Relaxed structures from a DFT study of these cases:
- H2 adsorbed on amorphous Si3N4 with 4.3 NH2 and 4.3 NH per nm², carrying the product of N-H* + Mo(NMe2)4 → N-Mo(NMe2)3* + HNMe2
- the reaction Mo(NMe2)3* + H2 → MoH(NMe2)2* + HNMe2 on amorphous Si3N4 with 4.3 NH2 and 4.3 NH per nm², carrying the product of N-H* + Mo(NMe2)4 → N-Mo(NMe2)3* + HNMe2

They can include metastable forms and reference structures, such as a clean host or a free molecule. Learned potentials proposed many of the starting structures, and made any amorphous part.

A slab (C6H45MoN49Si31), relaxed in r2SCAN+rVV10 with the first 39 atoms held:
132
Lattice="10.7284 0 0 0.5929 10.8538 0 0 0 30" pbc="T T F"
H 2.188 4.547 6
H 5.754 2.33 6.18
H 10.494 4.26 6.169
H 3.997 7.335 6.398
H 6.981 8.052 6.418
H 3.483 2.948 6.589
H 6.258 10.457 6.727
H 5.228 4.858 6.786
Si 1.007 4.578 6.898
H 1.956 8.568 7.009
H 10.335 1.802 7.178
N 3.734 6.919 7.282
Si 5.192 1.868 7.478
N 3.711 2.662 7.536
N 8.811 6.255 7.483
H 2.967 10.382 7.474
N 5.474 0.144 7.553
H 8.732 0.884 7.606
H 11.187 8.916 7.608
N 0.959 6.191 7.706
Si 7.428 7.49 7.714
N 8.138 0.096 7.828
Si 4.791 5.75 7.882
Si 2.231 7.385 7.867
N 10.335 8.554 8.019
N 1.193 3.546 8.276
Si 10.277 6.88 8.401
N 3.258 10.443 8.433
Si 10.619 2.415 8.501
N 6.178 6.616 8.522
Si 6.696 0.455 8.708
N 6.376 2.136 8.84
Si 2.89 3.427 8.774
Si 9.291 9.658 8.783
Si 8.696 4.95 8.914
N 7.897 8.588 8.904
N 9.094 3.269 8.985
N 3.942 4.813 9.137
N 2.371 7.853 9.543
Si 2.253 0.794 9.615
N 0.53 1.134 9.565
Si 3.486 9.26 9.63
Si 7.498 3.029 9.837
N 9.807 5.956 9.785
N 7.273 4.739 9.888
N 3.069 2.26 9.997
N 4.98 8.631 10.011
Si 6.642 8.912 10.04
Si 6.429 6.2 10.215
N 7.095 10.529 10.343
N 9.635 10.51 10.328
Si 3.918 5.104 10.822
N 3.415 10.558 10.807
Si 10.514 0.266 10.904
Si 1.961 7.071 11.103
N 7.057 7.583 11.082
N 5.017 6.285 11.247
N 2.291 5.35 11.27
Si 10.036 5.742 11.448
N 7.79 2.463 11.46
Si 8.408 10.335 11.524
Si 3.646 2.453 11.619
N 4.627 3.795 11.593
Si 4.705 7.942 11.622
N 0.951 9.682 11.624
N 10.531 4.113 11.837
N 11.104 7.058 11.758
N 3.036 7.993 12.145
N 4.733 1.274 12.236
N 10.476 1.354 12.278
Si 9.432 2.777 12.28
Si 4.375 10.71 12.252
Si 1.468 4.266 12.4
Si 10.622 8.571 12.432
N 8.937 8.862 12.411
Si 6.442 1.782 12.535
H 5.079 4.026 12.471
N 8.722 6.013 12.504
N 2.221 2.698 12.584
Si 7.896 7.494 12.559
N 5.279 9.286 12.58
Si 2.142 9.365 12.835
N 7.36 0.394 12.905
Si 1.269 1.399 13.227
H 8.612 5.332 13.247
N 2.943 10.83 13.315
H 5.617 9.109 13.518
H 7.737 10.666 13.709
N 6.186 2.877 13.827
N 9.002 3.193 13.917
N 0.869 8.793 13.881
N 1.614 4.984 13.962
N 6.976 7.435 14.017
H 1.276 5.931 14.067
H 6.49 6.534 14.052
H 6.906 3.487 14.18
H 8.554 2.433 14.419
H 5.353 2.822 14.389
H 9.847 3.419 14.434
H 0.999 8.103 14.607
H 1.346 4.409 14.749
N 0.797 1.833 14.839
H 9.474 10.844 14.983
H 10.751 1.285 15.196
H 3.609 8.455 15.174
H 9.587 9.144 15.323
H 1.564 1.738 15.495
H 4.608 9.865 15.568
C 9.209 10.086 15.733
Mo 7.116 8.192 15.853
H 9.546 6.617 15.989
C 4.209 8.932 15.964
N 7.773 10.011 15.954
H 6.79 1.218 16.103
H 4.122 6.301 16.136
N 5.282 8.053 16.399
C 6.671 0.297 16.692
H 9.752 10.295 16.667
H 3.528 9.169 16.794
H 5.61 0.162 16.903
C 4.724 6.801 16.909
C 9.28 6.561 17.049
H 5.522 6.128 17.22
H 9.253 5.496 17.323
N 7.991 7.192 17.275
H 7.205 0.438 17.643
H 10.082 7.031 17.639
H 4.064 6.986 17.768
C 7.611 7.136 18.676
H 6.655 7.637 18.827
H 7.518 6.096 19.024
H 8.36 7.624 19.316

A slab (C6H47MoN49Si31), relaxed in r2SCAN+rVV10 with the first 39 atoms held:
134
Lattice="10.7284 0 0 0.5929 10.8538 0 0 0 30" pbc="T T F"
H 2.188 4.547 6
H 5.754 2.33 6.18
H 10.494 4.26 6.169
H 3.997 7.335 6.398
H 6.981 8.052 6.418
H 3.483 2.948 6.589
H 6.258 10.457 6.727
H 5.228 4.858 6.786
Si 1.007 4.578 6.898
H 1.956 8.568 7.009
H 10.335 1.802 7.178
N 3.734 6.919 7.282
Si 5.192 1.868 7.478
N 3.711 2.662 7.536
N 8.811 6.255 7.483
H 2.967 10.382 7.474
N 5.474 0.144 7.553
H 8.732 0.884 7.606
H 11.187 8.916 7.608
N 0.959 6.191 7.706
Si 7.428 7.49 7.714
N 8.138 0.096 7.828
Si 4.791 5.75 7.882
Si 2.231 7.385 7.867
N 10.335 8.554 8.019
N 1.193 3.546 8.276
Si 10.277 6.88 8.401
N 3.258 10.443 8.433
Si 10.619 2.415 8.501
N 6.178 6.616 8.522
Si 6.696 0.455 8.708
N 6.376 2.136 8.84
Si 2.89 3.427 8.774
Si 9.291 9.658 8.783
Si 8.696 4.95 8.914
N 7.897 8.588 8.904
N 9.094 3.269 8.985
N 3.942 4.813 9.137
N 2.371 7.853 9.543
Si 2.254 0.794 9.616
N 0.531 1.131 9.562
Si 3.486 9.26 9.627
Si 7.498 3.029 9.836
N 9.804 5.959 9.789
N 7.273 4.739 9.889
N 3.072 2.261 9.998
N 4.979 8.624 9.995
Si 6.64 8.915 10.038
Si 6.429 6.201 10.213
N 7.099 10.529 10.349
N 9.639 10.498 10.328
Si 3.916 5.105 10.819
N 3.418 10.558 10.808
Si 10.517 0.261 10.903
Si 1.958 7.075 11.103
N 7.053 7.586 11.081
N 5.017 6.284 11.247
N 2.291 5.353 11.268
N 7.792 2.459 11.454
Si 10.034 5.745 11.454
Si 8.416 10.322 11.527
Si 3.652 2.452 11.621
N 4.629 3.798 11.594
Si 4.702 7.944 11.611
N 0.952 9.68 11.63
N 10.532 4.113 11.832
N 11.105 7.058 11.768
N 3.036 7.996 12.143
N 4.741 1.275 12.238
N 10.481 1.356 12.27
Si 9.434 2.774 12.273
Si 4.376 10.713 12.256
Si 1.468 4.265 12.393
Si 10.625 8.571 12.449
N 8.938 8.851 12.422
Si 6.454 1.773 12.537
H 5.085 4.047 12.462
N 8.725 6.015 12.519
N 2.225 2.698 12.586
Si 7.889 7.488 12.561
N 5.261 9.286 12.571
Si 2.145 9.368 12.841
N 7.377 0.384 12.904
Si 1.269 1.399 13.225
H 8.594 5.318 13.244
N 2.948 10.834 13.319
H 5.812 9.139 13.404
H 7.918 10.704 13.764
N 6.216 2.843 13.851
N 9.005 3.205 13.904
H 6.195 6.714 13.878
N 0.875 8.805 13.891
N 1.621 4.989 13.952
H 1.3 5.943 14.047
N 6.886 7.464 13.97
H 6.873 3.566 14.101
H 5.312 2.934 14.283
H 8.505 2.481 14.409
H 9.857 3.386 14.427
H 4.15 5.229 14.616
H 1.002 8.12 14.62
H 1.337 4.427 14.744
N 0.779 1.827 14.833
H 4.812 5.267 14.966
H 10.731 1.268 15.169
H 5.87 0.834 15.29
H 5.47 10.226 15.258
H 4.228 7.923 15.398
H 1.536 1.727 15.5
H 10.325 6.48 15.6
C 6.213 10.778 15.846
Mo 7.125 8.049 15.853
H 10.073 8.184 16.048
H 8.581 4.841 16.116
N 7.394 9.96 16.107
C 9.915 7.153 16.37
H 8.125 0.694 16.498
C 4.239 7.792 16.483
N 8.498 6.912 16.572
H 3.624 6.912 16.716
H 5.134 0.225 16.785
C 8.25 5.516 16.919
H 3.758 8.667 16.944
N 5.605 7.614 16.957
C 8.328 10.638 16.98
H 7.185 5.355 17.087
H 9.171 9.986 17.208
H 10.484 6.983 17.295
H 8.793 5.241 17.833
H 7.265 0.097 17.925
C 5.647 7.442 18.402
H 5.076 6.554 18.707
H 6.678 7.319 18.734
H 5.212 8.304 18.928

A slab (C6H47MoN49Si31), relaxed in r2SCAN+rVV10 with the first 39 atoms held:
134
Lattice="10.7284 0 0 0.5929 10.8538 0 0 0 30" pbc="T T F"
H 2.188 4.547 6
H 5.754 2.33 6.18
H 10.494 4.26 6.169
H 3.997 7.335 6.398
H 6.981 8.052 6.418
H 3.483 2.948 6.589
H 6.258 10.457 6.727
H 5.228 4.858 6.786
Si 1.007 4.578 6.898
H 1.956 8.568 7.009
H 10.335 1.802 7.178
N 3.734 6.919 7.282
Si 5.192 1.868 7.478
N 3.711 2.662 7.536
N 8.811 6.255 7.483
H 2.967 10.382 7.474
N 5.474 0.144 7.553
H 8.732 0.884 7.606
H 11.187 8.916 7.608
N 0.959 6.191 7.706
Si 7.428 7.49 7.714
N 8.138 0.096 7.828
Si 4.791 5.75 7.882
Si 2.231 7.385 7.867
N 10.335 8.554 8.019
N 1.193 3.546 8.276
Si 10.277 6.88 8.401
N 3.258 10.443 8.433
Si 10.619 2.415 8.501
N 6.178 6.616 8.522
Si 6.696 0.455 8.708
N 6.376 2.136 8.84
Si 2.89 3.427 8.774
Si 9.291 9.658 8.783
Si 8.696 4.95 8.914
N 7.897 8.588 8.904
N 9.094 3.269 8.985
N 3.942 4.813 9.137
N 2.371 7.853 9.543
Si 2.258 0.794 9.616
N 0.535 1.134 9.561
Si 3.485 9.26 9.629
Si 7.496 3.03 9.835
N 9.804 5.96 9.787
N 7.273 4.74 9.888
N 3.072 2.262 10
N 4.979 8.625 9.998
Si 6.639 8.916 10.037
Si 6.428 6.201 10.215
N 7.099 10.53 10.345
N 9.64 10.51 10.322
Si 3.915 5.103 10.82
N 3.423 10.559 10.809
Si 10.52 0.264 10.898
Si 1.961 7.074 11.105
N 7.041 7.59 11.091
N 5.015 6.282 11.249
N 2.292 5.351 11.271
N 7.789 2.459 11.453
Si 10.037 5.745 11.45
Si 8.418 10.33 11.519
Si 3.649 2.45 11.623
N 4.631 3.795 11.594
Si 4.707 7.944 11.615
N 0.959 9.681 11.617
N 10.533 4.114 11.828
N 11.108 7.057 11.767
N 3.038 7.998 12.142
N 4.738 1.273 12.241
N 10.48 1.357 12.266
Si 9.433 2.776 12.267
Si 4.376 10.709 12.261
Si 1.466 4.266 12.398
Si 10.628 8.576 12.436
N 8.947 8.858 12.398
Si 6.451 1.772 12.535
H 5.079 4.052 12.464
N 8.72 6.014 12.504
N 2.225 2.699 12.59
Si 7.903 7.496 12.557
N 5.261 9.282 12.587
Si 2.143 9.368 12.838
N 7.375 0.386 12.9
Si 1.265 1.399 13.224
H 8.607 5.331 13.246
N 2.944 10.834 13.318
H 5.824 9.158 13.417
H 7.848 10.675 13.736
N 6.211 2.825 13.869
N 8.998 3.206 13.895
N 0.863 8.817 13.882
N 1.601 4.978 13.964
H 6.183 6.887 13.991
N 6.982 7.519 14.018
H 6.864 3.555 14.107
H 1.23 5.91 14.084
H 5.296 2.928 14.276
H 8.517 2.471 14.401
H 9.844 3.411 14.418
H 0.968 8.141 14.623
H 1.365 4.383 14.746
N 0.769 1.818 14.834
H 10.689 1.292 15.145
H 5.319 0.543 15.161
H 1.509 1.673 15.511
H 5.273 9.806 15.599
H 7.634 1.071 15.721
Mo 7.515 8.09 15.847
H 9.849 5.221 15.867
N 7.357 10.021 15.883
C 6.003 10.57 15.878
H 8.096 5.37 15.966
H 4.881 6.575 16.096
H 9.35 10.603 16.111
C 7.755 0.141 16.293
N 9.15 7.166 16.293
C 9.034 5.719 16.407
H 0.524 7.107 16.412
H 10.519 8.717 16.594
H 6.421 3.128 16.662
C 10.395 7.66 16.829
H 5.132 0.098 16.871
C 5.048 6.874 17.133
H 6.398 3.568 17.261
N 6.315 7.56 17.261
H 7.658 0.401 17.358
H 4.21 7.518 17.44
H 9.06 5.388 17.456
H 5.012 5.972 17.761
H 10.445 7.53 17.921
C 6.604 7.958 18.628
H 7.569 8.471 18.679
H 5.839 8.642 19.022
H 6.651 7.09 19.299

A slab (C6H45MoN49Si31), relaxed in r2SCAN+rVV10 with the first 39 atoms held:
132
Lattice="10.7284 0 0 0.5929 10.8538 0 0 0 30" pbc="T T F"
H 2.188 4.547 6
H 5.754 2.33 6.18
H 10.494 4.26 6.169
H 3.997 7.335 6.398
H 6.981 8.052 6.418
H 3.483 2.948 6.589
H 6.258 10.457 6.727
H 5.228 4.858 6.786
Si 1.007 4.578 6.898
H 1.956 8.568 7.009
H 10.335 1.802 7.178
N 3.734 6.919 7.282
Si 5.192 1.868 7.478
N 3.711 2.662 7.536
N 8.811 6.255 7.483
H 2.967 10.382 7.474
N 5.474 0.144 7.553
H 8.732 0.884 7.606
H 11.187 8.916 7.608
N 0.959 6.191 7.706
Si 7.428 7.49 7.714
N 8.138 0.096 7.828
Si 4.791 5.75 7.882
Si 2.231 7.385 7.867
N 10.335 8.554 8.019
N 1.193 3.546 8.276
Si 10.277 6.88 8.401
N 3.258 10.443 8.433
Si 10.619 2.415 8.501
N 6.178 6.616 8.522
Si 6.696 0.455 8.708
N 6.376 2.136 8.84
Si 2.89 3.427 8.774
Si 9.291 9.658 8.783
Si 8.696 4.95 8.914
N 7.897 8.588 8.904
N 9.094 3.269 8.985
N 3.942 4.813 9.137
N 2.371 7.853 9.543
Si 2.253 0.794 9.615
N 0.53 1.134 9.564
Si 3.486 9.26 9.629
Si 7.497 3.03 9.837
N 9.806 5.956 9.785
N 7.273 4.739 9.888
N 3.068 2.26 9.997
N 4.981 8.631 10.012
Si 6.643 8.913 10.04
Si 6.43 6.201 10.215
N 7.096 10.529 10.343
N 9.635 10.51 10.328
Si 3.918 5.103 10.822
N 3.415 10.557 10.807
Si 10.514 0.267 10.903
Si 1.961 7.071 11.103
N 7.056 7.584 11.085
N 5.017 6.285 11.247
N 2.291 5.35 11.269
Si 10.035 5.742 11.448
N 7.789 2.464 11.459
Si 8.408 10.335 11.524
Si 3.646 2.453 11.619
N 4.627 3.795 11.594
Si 4.706 7.942 11.622
N 0.952 9.683 11.623
N 10.53 4.113 11.836
N 11.104 7.057 11.758
N 3.036 7.993 12.145
N 4.733 1.274 12.234
N 10.475 1.355 12.277
Si 9.431 2.777 12.28
Si 4.375 10.71 12.252
Si 1.467 4.267 12.4
Si 10.624 8.571 12.431
N 8.939 8.863 12.41
Si 6.442 1.782 12.535
H 5.077 4.025 12.474
N 8.722 6.014 12.505
N 2.221 2.699 12.585
Si 7.897 7.496 12.562
N 5.279 9.286 12.582
Si 2.143 9.366 12.834
N 7.361 0.394 12.904
Si 1.268 1.4 13.226
H 8.611 5.332 13.246
N 2.943 10.832 13.314
H 5.618 9.109 13.519
H 7.743 10.669 13.712
N 6.181 2.872 13.829
N 8.999 3.192 13.916
N 0.871 8.792 13.88
N 1.609 4.989 13.96
N 6.984 7.443 14.025
H 1.262 5.932 14.061
H 6.499 6.542 14.067
H 6.899 3.48 14.189
H 8.552 2.431 14.416
H 5.351 2.8 14.395
H 9.845 3.415 14.434
H 1.003 8.099 14.603
H 1.346 4.414 14.749
N 0.793 1.834 14.838
H 9.496 10.843 14.968
H 10.749 1.283 15.194
H 3.607 8.517 15.195
H 9.596 9.143 15.308
H 1.558 1.744 15.495
H 4.639 9.913 15.553
C 9.231 10.089 15.721
Mo 7.126 8.214 15.857
H 9.543 6.623 16.03
C 4.228 8.993 15.969
N 7.796 10.028 15.953
H 6.845 1.24 16.125
H 4.107 6.362 16.158
N 5.29 8.101 16.401
H 9.784 10.294 16.65
C 6.715 0.315 16.704
H 3.566 9.255 16.806
H 5.654 0.193 16.92
C 4.718 6.862 16.924
C 9.263 6.572 17.087
H 5.508 6.181 17.238
N 7.982 7.223 17.296
H 9.218 5.509 17.362
H 7.257 0.437 17.654
H 10.064 7.032 17.686
H 4.064 7.064 17.783
C 7.594 7.196 18.697
H 6.642 7.707 18.834
H 7.49 6.164 19.063
H 8.344 7.689 19.331

A slab (C6H45MoN49Si31), relaxed in r2SCAN+rVV10 with the first 39 atoms held:
132
Lattice="10.7284 0 0 0.5929 10.8538 0 0 0 30" pbc="T T F"
H 2.188 4.547 6
H 5.754 2.33 6.18
H 10.494 4.26 6.169
H 3.997 7.335 6.398
H 6.981 8.052 6.418
H 3.483 2.948 6.589
H 6.258 10.457 6.727
H 5.228 4.858 6.786
Si 1.007 4.578 6.898
H 1.956 8.568 7.009
H 10.335 1.802 7.178
N 3.734 6.919 7.282
Si 5.192 1.868 7.478
N 3.711 2.662 7.536
N 8.811 6.255 7.483
H 2.967 10.382 7.474
N 5.474 0.144 7.553
H 8.732 0.884 7.606
H 11.187 8.916 7.608
N 0.959 6.191 7.706
Si 7.428 7.49 7.714
N 8.138 0.096 7.828
Si 4.791 5.75 7.882
Si 2.231 7.385 7.867
N 10.335 8.554 8.019
N 1.193 3.546 8.276
Si 10.277 6.88 8.401
N 3.258 10.443 8.433
Si 10.619 2.415 8.501
N 6.178 6.616 8.522
Si 6.696 0.455 8.708
N 6.376 2.136 8.84
Si 2.89 3.427 8.774
Si 9.291 9.658 8.783
Si 8.696 4.95 8.914
N 7.897 8.588 8.904
N 9.094 3.269 8.985
N 3.942 4.813 9.137
N 2.371 7.853 9.543
Si 2.255 0.794 9.615
N 0.531 1.132 9.562
Si 3.486 9.26 9.628
Si 7.496 3.03 9.836
N 9.805 5.959 9.788
N 7.273 4.74 9.888
N 3.07 2.261 9.999
N 4.979 8.625 9.999
Si 6.64 8.914 10.037
Si 6.427 6.201 10.212
N 7.099 10.529 10.349
N 9.639 10.5 10.326
Si 3.916 5.104 10.821
N 3.419 10.558 10.808
Si 10.517 0.261 10.901
Si 1.959 7.076 11.105
N 7.052 7.585 11.08
N 5.016 6.284 11.247
N 2.291 5.354 11.27
N 7.79 2.462 11.455
Si 10.037 5.744 11.452
Si 8.415 10.323 11.523
Si 3.651 2.453 11.621
N 4.628 3.797 11.593
Si 4.705 7.942 11.616
N 0.953 9.679 11.625
N 10.533 4.113 11.832
N 11.104 7.059 11.767
N 3.037 7.998 12.144
N 4.742 1.275 12.241
N 10.481 1.354 12.268
Si 9.436 2.773 12.27
Si 4.377 10.713 12.256
Si 1.469 4.267 12.398
Si 10.623 8.573 12.446
N 8.935 8.854 12.42
Si 6.453 1.779 12.54
H 5.086 4.029 12.467
N 8.726 6.013 12.514
N 2.223 2.698 12.585
Si 7.89 7.486 12.558
N 5.265 9.287 12.575
Si 2.143 9.369 12.84
N 7.381 0.389 12.9
Si 1.27 1.399 13.224
H 8.597 5.321 13.243
N 2.947 10.833 13.318
H 5.817 9.147 13.409
N 6.204 2.879 13.826
H 7.93 10.703 13.754
N 9.012 3.19 13.909
H 6.289 6.601 13.898
N 0.868 8.815 13.889
N 1.612 4.989 13.957
N 6.893 7.43 13.97
H 1.297 5.944 14.054
H 6.915 3.513 14.158
H 8.552 2.436 14.409
H 5.366 2.844 14.381
H 9.869 3.384 14.42
H 0.985 8.144 14.633
H 1.334 4.425 14.75
N 0.783 1.825 14.834
H 4.303 8.111 14.964
H 5.884 10.59 15.127
H 10.745 1.256 15.176
H 1.546 1.733 15.495
H 10.313 6.648 15.629
H 6.476 0.913 15.704
H 3.508 6.782 15.809
Mo 7.032 7.955 15.877
C 5.885 0.035 15.997
C 4.107 7.692 15.954
H 8.764 4.848 16.11
H 9.887 8.32 16.061
C 9.835 7.281 16.393
N 7.323 9.798 16.449
H 3.501 8.414 16.52
N 8.451 6.885 16.602
N 5.361 7.385 16.637
H 5.183 0.356 16.782
C 8.346 5.468 16.916
H 7.299 5.194 17.054
H 10.421 7.183 17.318
H 8.087 0.157 17.511
C 8.012 10.153 17.679
H 8.891 5.231 17.84
H 4.555 5.997 18.007
C 5.135 6.931 17.996
H 8.614 9.317 18.035
H 6.088 6.75 18.494
H 7.31 10.441 18.476
H 4.571 7.672 18.581

A slab (C4H40MoN48Si31), relaxed in r2SCAN+rVV10 with the first 39 atoms held:
124
Lattice="10.7284 0 0 0.5929 10.8538 0 0 0 30" pbc="T T F"
H 2.188 4.547 6
H 5.754 2.33 6.18
H 10.494 4.26 6.169
H 3.997 7.335 6.398
H 6.981 8.052 6.418
H 3.483 2.948 6.589
H 6.258 10.457 6.727
H 5.228 4.858 6.786
Si 1.007 4.578 6.898
H 1.956 8.568 7.009
H 10.335 1.802 7.178
N 3.734 6.919 7.282
Si 5.192 1.868 7.478
N 3.711 2.662 7.536
N 8.811 6.255 7.483
H 2.967 10.382 7.474
N 5.474 0.144 7.553
H 8.732 0.884 7.606
H 11.187 8.916 7.608
N 0.959 6.191 7.706
Si 7.428 7.49 7.714
N 8.138 0.096 7.828
Si 4.791 5.75 7.882
Si 2.231 7.385 7.867
N 10.335 8.554 8.019
N 1.193 3.546 8.276
Si 10.277 6.88 8.401
N 3.258 10.443 8.433
Si 10.619 2.415 8.501
N 6.178 6.616 8.522
Si 6.696 0.455 8.708
N 6.376 2.136 8.84
Si 2.89 3.427 8.774
Si 9.291 9.658 8.783
Si 8.696 4.95 8.914
N 7.897 8.588 8.904
N 9.094 3.269 8.985
N 3.942 4.813 9.137
N 2.371 7.853 9.543
Si 2.259 0.796 9.613
N 0.539 1.143 9.565
Si 3.476 9.262 9.637
Si 7.491 3.033 9.841
N 9.799 5.967 9.785
N 7.274 4.747 9.893
N 3.077 2.263 9.998
N 4.976 8.635 9.989
Si 6.628 8.929 10.018
Si 6.417 6.205 10.223
N 7.103 10.534 10.339
N 9.65 10.525 10.303
Si 3.917 5.088 10.822
N 3.408 10.564 10.809
Si 10.527 0.266 10.898
Si 1.988 7.073 11.11
N 6.961 7.636 11.146
N 5.004 6.274 11.24
N 2.3 5.344 11.279
Si 10.042 5.747 11.444
N 7.771 2.459 11.463
Si 8.435 10.316 11.49
Si 3.642 2.441 11.625
N 4.636 3.781 11.607
Si 4.76 7.948 11.623
N 0.965 9.679 11.61
N 10.526 4.114 11.817
N 0.401 7.043 11.763
N 3.066 8.017 12.133
N 4.723 1.252 12.236
N 10.459 1.356 12.272
Si 9.424 2.784 12.268
N 8.977 8.845 12.328
Si 4.337 10.703 12.276
Si 1.459 4.266 12.402
Si 10.646 8.561 12.413
Si 6.431 1.75 12.534
H 5.036 4.06 12.494
N 8.707 6.024 12.475
N 2.214 2.694 12.586
Si 7.912 7.513 12.575
N 5.203 9.273 12.687
Si 2.141 9.361 12.845
N 7.323 0.33 12.866
H 6.149 9.464 12.987
Si 1.248 1.401 13.229
H 8.58 5.327 13.201
N 2.914 10.839 13.323
H 7.962 10.712 13.755
N 6.216 2.745 13.916
N 8.993 3.247 13.888
N 0.855 8.805 13.873
N 1.569 4.963 13.973
H 6.798 3.549 14.09
H 1.161 5.876 14.113
N 7.125 7.624 14.09
H 6.113 7.674 14.189
H 5.292 2.823 14.311
H 8.473 2.56 14.423
H 9.832 3.471 14.413
H 0.924 8.14 14.63
H 1.341 4.347 14.742
N 0.754 1.826 14.835
H 10.654 1.333 15.145
H 9.874 10.051 15.207
H 7.845 5.079 15.43
H 8.194 0.583 15.519
H 1.484 1.661 15.518
Mo 8.165 7.786 15.76
H 9.821 7.346 15.864
C 9.216 10.519 15.947
H 6.333 4.823 16.333
C 7.382 5.134 16.419
N 8.175 9.594 16.384
H 6.103 0.23 16.614
H 9.84 10.812 16.803
N 7.483 6.488 16.952
H 7.906 4.419 17.065
C 7.153 10.256 17.174
H 6.369 9.547 17.442
H 7.578 10.673 18.097
C 7.008 6.612 18.313
H 5.94 6.369 18.378
H 7.161 7.63 18.667
H 7.548 5.925 18.977
